Relaxed surfaces of GdBa15Sc15MnO40 (P1)

Miller indices refer to the conventional cell with roughly a = 11.9 Å, b = 8.0 Å, c = 11.7 Å, alpha = 90.0°, beta = 90.3°, gamma = 90.0°. A slab's termination, or an adsorbate's site, needn't be the most stable one. Unless it was free, the lattice is the bulk crystal's, which may come from another functional.

A (-111) slab (30 Ba, 2 Gd, 2 Mn, 80 O and 30 Sc atoms, net moment 4 μB), relaxed in r2SCAN with the first 58 atoms held:
144
Lattice="14.1971 0 0 -4.5818 13.5829 0 0 0 27.5409" pbc="T T F"
O 8.3 1.671 12.247
Gd 10.631 10.209 12.186
Sc 2.382 3.291 12.321
Ba 8.421 6.768 12.335
O 6.104 8.476 12.323
Ba 3.72 10.185 12.318
Ba 6.182 13.565 12.338
Sc 9.522 3.201 12.38
Ba 6.048 3.383 12.355
O 3.706 4.984 12.438
Ba 1.323 6.579 12.438
Sc -2.13 6.846 12.431
Sc 0.054 10.108 12.355
Sc 7.252 10.06 12.381
O 1.361 11.775 12.389
Ba -1.025 13.393 12.427
Mn -4.488 13.487 12.393
O 1.414 1.461 12.542
Ba -1.026 3.131 12.468
Sc 4.969 6.65 12.485
Sc 2.654 13.426 12.457
O -0.818 8.253 12.654
O 5.801 0.912 13.526
O 3.512 7.761 13.497
O 8.826 9.415 13.658
O -3.337 12.099 13.685
O 10.792 2.375 13.85
O 8.666 4.445 13.8
O -1.089 5.598 13.821
O 3.9 12.707 13.812
O 12.945 0.336 13.941
O 6.204 5.992 13.856
O 10.583 7.044 13.873
O 6.426 11.21 13.867
O 1.584 3.861 14.16
O -0.571 10.623 14.254
Ba 8.414 1.632 15.194
O 6.001 3.295 15.175
Sc 0.135 4.911 15.199
Ba 3.771 4.955 15.248
Ba 6.141 8.363 15.218
Sc -2.125 11.638 15.16
Ba 1.51 11.785 15.247
Ba 1.321 1.349 15.276
Sc 12.059 1.545 15.301
Sc 7.249 4.816 15.286
O 1.459 6.574 15.294
Sc 9.86 8.405 15.26
O 3.821 10.091 15.252
Sc 4.995 11.656 15.27
O -0.88 13.363 15.257
Sc 4.97 1.449 15.356
Ba 10.861 4.785 15.382
Ba -0.895 8.165 15.372
Sc 2.717 8.246 15.369
Ba 8.648 11.608 15.357
O -0.895 3.063 15.465
O -3.037 9.817 15.514
O 11.135 7.247 8.433
O 3.246 2.707 8.523
O 1.01 9.537 8.481
O -3.46 10.265 8.887
O 10.714 0.035 8.99
O 13.091 3.249 8.971
Ba 10.774 5.024 9.178
O 6.214 3.428 9.272
O 8.319 6.917 9.31
O 3.917 10.246 9.276
O 1.105 6.545 9.4
Ba -0.989 8.346 9.369
Sc 9.904 8.361 9.426
Ba 8.52 11.795 9.431
O -1.147 13.357 9.405
Ba 1.374 1.58 9.523
Sc 4.641 1.74 9.535
Sc 2.294 8.511 9.54
Sc 11.924 1.629 9.572
Ba 8.235 1.655 9.646
Ba 3.644 4.975 9.635
Sc -2.252 11.692 9.638
Ba 1.408 11.748 9.605
Sc 5.011 11.894 9.592
Sc -0.035 4.924 9.673
Sc 7.301 5.11 9.658
Ba 5.958 8.44 9.679
O 6.147 0.664 10.396
O 3.855 7.476 10.4
O 13.091 0.637 10.753
O 8.705 4.329 10.797
O 6.35 11.128 10.812
O 3.85 12.731 10.838
O 10.861 2.567 10.901
O 1.16 3.992 10.915
O -1.464 5.6 10.863
O 6.094 5.883 10.892
O 8.747 9.801 10.935
O -3.64 12.283 10.896
O -1.342 10.704 11.072
O 10.854 8.024 11.186
O 3.823 2.333 11.268
O 1.507 9.153 11.269
O 3.466 2.414 16.268
O 1.304 9.272 16.405
O 6.619 6.243 16.594
O 8.429 9.097 16.622
O 10.585 1.885 16.701
O -3.395 12.461 16.698
O 4.198 12.969 16.685
O 6.181 0.787 16.797
O 8.496 4.057 16.807
O -1.018 5.654 16.77
O 10.663 7.275 16.842
O 3.893 7.563 16.785
O 6.293 11.373 16.944
O 12.692 0.357 16.992
O 1.227 4.099 17.361
O -1.019 10.981 17.479
Gd 10.571 0.01 17.852
Sc 2.919 3.207 18.029
O 4.021 4.919 18.011
Sc -2.176 6.473 18.025
Sc 7.402 10.057 18.01
Sc 2.774 13.448 18.027
Ba -0.8 3.098 18.126
Mn 9.714 3.128 18.105
Ba 1.537 6.597 18.064
Sc 5.331 6.555 18.122
Ba -3.092 9.895 18.094
Sc 9.626 13.174 18.071
Ba -0.991 13.48 18.07
Sc 0.51 9.836 18.167
Ba 8.542 6.413 18.344
Ba 3.792 9.862 18.267
O 1.833 11.763 18.273
O -1.057 8.123 18.375
O 1.026 1.197 18.473
O 10.932 4.712 18.494
O 6.154 8.602 18.487
Ba 6.176 3.289 18.741
O 8.752 11.406 18.742
O 8.846 1.161 18.787
O 4.093 2.12 19.17
O 1.842 8.846 19.222
O 6.499 5.648 19.382
